Relaxed point defects in Hg2Cd2ZnTe5 (I-4m2)

Each is one defect in a periodic cell, named by the atoms that it adds and removes. Nearby atoms may have rearranged, and its site needn't be the most stable one. Unless it was free, the lattice is the bulk crystal's, which may come from another functional.

One interstitial Ne atom (Cd16Hg16NeTe40Zn8), relaxed in r2SCAN+rVV10 with the lattice free:
81
Lattice="-9.0906 0 0 0 -9.0903 0 0 0 32.3187" pbc="T T T"
Zn -4.545 -9.088 0.002
Zn -4.545 -4.553 0.002
Te -4.545 -6.82 1.421
Te 0.001 -6.82 1.387
Te -4.545 -2.275 1.407
Te 0.001 -2.275 1.41
Cd -6.835 -6.82 3.069
Cd -2.254 -6.82 3.069
Cd -6.812 -2.275 3.075
Cd -2.277 -2.275 3.075
Te -6.845 -4.55 4.726
Te -2.245 -4.55 4.726
Te -6.845 0 4.726
Te -2.245 0 4.726
Hg -4.545 -9.002 6.338
Hg -4.545 -4.638 6.338
Hg 0.001 -4.497 6.45
Hg 0.001 -0.053 6.45
Te -4.545 -2.275 7.931
Te -4.545 -6.82 8.091
Te 0.001 -6.82 8.059
Te 0.001 -2.275 8.14
Hg -6.839 -6.82 9.746
Hg -2.251 -6.82 9.746
Hg -6.673 -2.275 9.707
Hg -2.416 -2.275 9.707
Te -6.799 -9.082 11.421
Te -2.29 -9.082 11.421
Te -6.799 -4.559 11.421
Te -2.29 -4.559 11.421
Ne 0.001 -2.275 11.431
Cd -4.545 -9.075 13.091
Cd 0.001 -9.04 13.109
Cd -4.545 -4.565 13.091
Cd 0.001 -4.6 13.109
Te -4.545 -2.275 14.747
Te -4.545 -6.82 14.779
Te 0.001 -6.82 14.814
Te 0.001 -2.275 14.761
Zn -6.797 -6.82 16.207
Zn -2.292 -6.82 16.207
Zn -6.816 -2.275 16.165
Zn -2.273 -2.275 16.165
Te -6.814 -4.54 17.597
Te -2.275 -4.54 17.597
Te -6.814 -0.01 17.597
Te -2.275 -0.01 17.597
Cd -4.545 -4.544 19.267
Cd 0.001 -4.545 19.259
Cd -4.545 -0.006 19.267
Cd 0.001 -0.006 19.259
Te -4.545 -6.82 20.918
Te 0.001 -6.82 20.911
Te -4.545 -2.275 20.926
Te 0.001 -2.275 20.917
Hg -6.821 -6.82 22.586
Hg -2.268 -6.82 22.586
Hg -6.82 -2.275 22.592
Hg -2.269 -2.275 22.592
Te -6.821 -4.549 24.251
Te -2.269 -4.549 24.251
Te -6.821 -0.001 24.251
Te -2.269 -0.001 24.251
Hg -4.545 -4.55 25.908
Hg 0.001 -4.547 25.919
Hg -4.545 0 25.908
Hg 0.001 -0.003 25.919
Te -4.545 -6.82 27.582
Te 0.001 -6.82 27.588
Te -4.545 -2.275 27.576
Te 0.001 -2.275 27.59
Cd -6.815 -6.82 29.24
Cd -2.274 -6.82 29.24
Cd -6.811 -2.275 29.237
Cd -2.278 -2.275 29.237
Te -6.814 -4.547 30.904
Te -2.276 -4.547 30.904
Te -6.814 -0.004 30.904
Te -2.276 -0.004 30.904
Zn 0.001 -4.541 32.308
Zn 0.001 -0.009 32.308
